Tetragonal BeZn2CdS4 from first principles

BeZn2CdS4 was derived from BeZn3Se4 (P-43m; itself a constructed crystal) by replacing 33.3% of the Zn by Cd in an ordered pattern, then replacing Se by S.

Method
Our DFT code relaxed the cell in r2SCAN, with our DFT code's soft PAW datasets, plane waves to 500 eV, Gaussian smearing of 0.02 eV. That geometry also served for G0W0@r2SCAN (VASP). A copy was also relaxed with PBEsol (our DFT code).

Computing times, on virtual CPUs of a shared AMD EPYC server
Method | k-points | One run
r2SCAN (our DFT code) | 5×5×5 | 29 s on 1 CPU
PBEsol (our DFT code) | 5×5×5 | 17 s on 1 CPU
GLLB-SC (GPAW) | 5×5×5 | not given
HSE06 (our DFT code) | 3×3×3 | 35 s on 1 CPU
HISS (our DFT code) | 3×3×3 | 40 s on 1 CPU
G0W0@r2SCAN (VASP) | 3×3×3 | not given
evGW0@r2SCAN (VASP) | 2×2×2 | not given
G0W0+BSE (VASP) | 7×7×7 | not given
One run is the wall time to compute the 8-atom cell from scratch, at fixed geometry with those k-points, plus any analysis of its bands, orbitals and charges, which differs between methods. The time of a method with +BSE in its name includes its semilocal bands and screening, but not the run whose gap it borrows.

The G0W0@r2SCAN gap is rough, as its basis and k-mesh aren't fully converged. The formation energy's elemental references include the S8 molecule.

Structure
Tetragonal, P-42m (No. 111), with a = 5.414 Å, c = 5.314 Å
Be 1a (0, 0, 0)
Cd 1d (1/2, 1/2, 0)
Zn 2f (0, 1/2, 1/2)
S 4n (0.223, 0.223, 0.753)

Be has 4 S at 2.16 Å; Zn has 4 S at 2.35 Å; Cd has 4 S at 2.49 Å.

Properties
Property | Method and value
Band gap (eV) | r2SCAN gives 2.72, G0W0@r2SCAN gives 3.59, PBEsol gives 2.15
Formation energy (eV/atom) | r2SCAN gives −0.967, PBEsol gives −0.811
Volume per atom (Å³) | r2SCAN gives 19.47, PBEsol gives 19.06
Mean static permittivity | r2SCAN gives 8.7, PBEsol gives 9.0
Bulk modulus (GPa) | PBEsol gives 78
Harmonic-mean electron mass (m_e) | r2SCAN gives 0.229, PBEsol gives 0.207

In r2SCAN the gap is direct; the valence edge is mainly S p; the conduction edge is mainly Zn s and S s. The self-consistent evGW0@r2SCAN in the program VASP gives a band gap of 3.65 eV. Excitons were added by the Bethe-Salpeter equation (G0W0+BSE, in VASP), on r2SCAN bands moved rigidly to the gap of G0W0@r2SCAN. The equation's k-mesh and limited bands can put its refractive index 5% off, or 10% near the absorption edge. Too narrow a borrowed gap puts the excitons too low by as much, and an index too high. In G0W0+BSE, the mean refractive index at 589 nm is 2.48.

Stability
At 0 K, r2SCAN finds no imaginary vibration at the zone centre.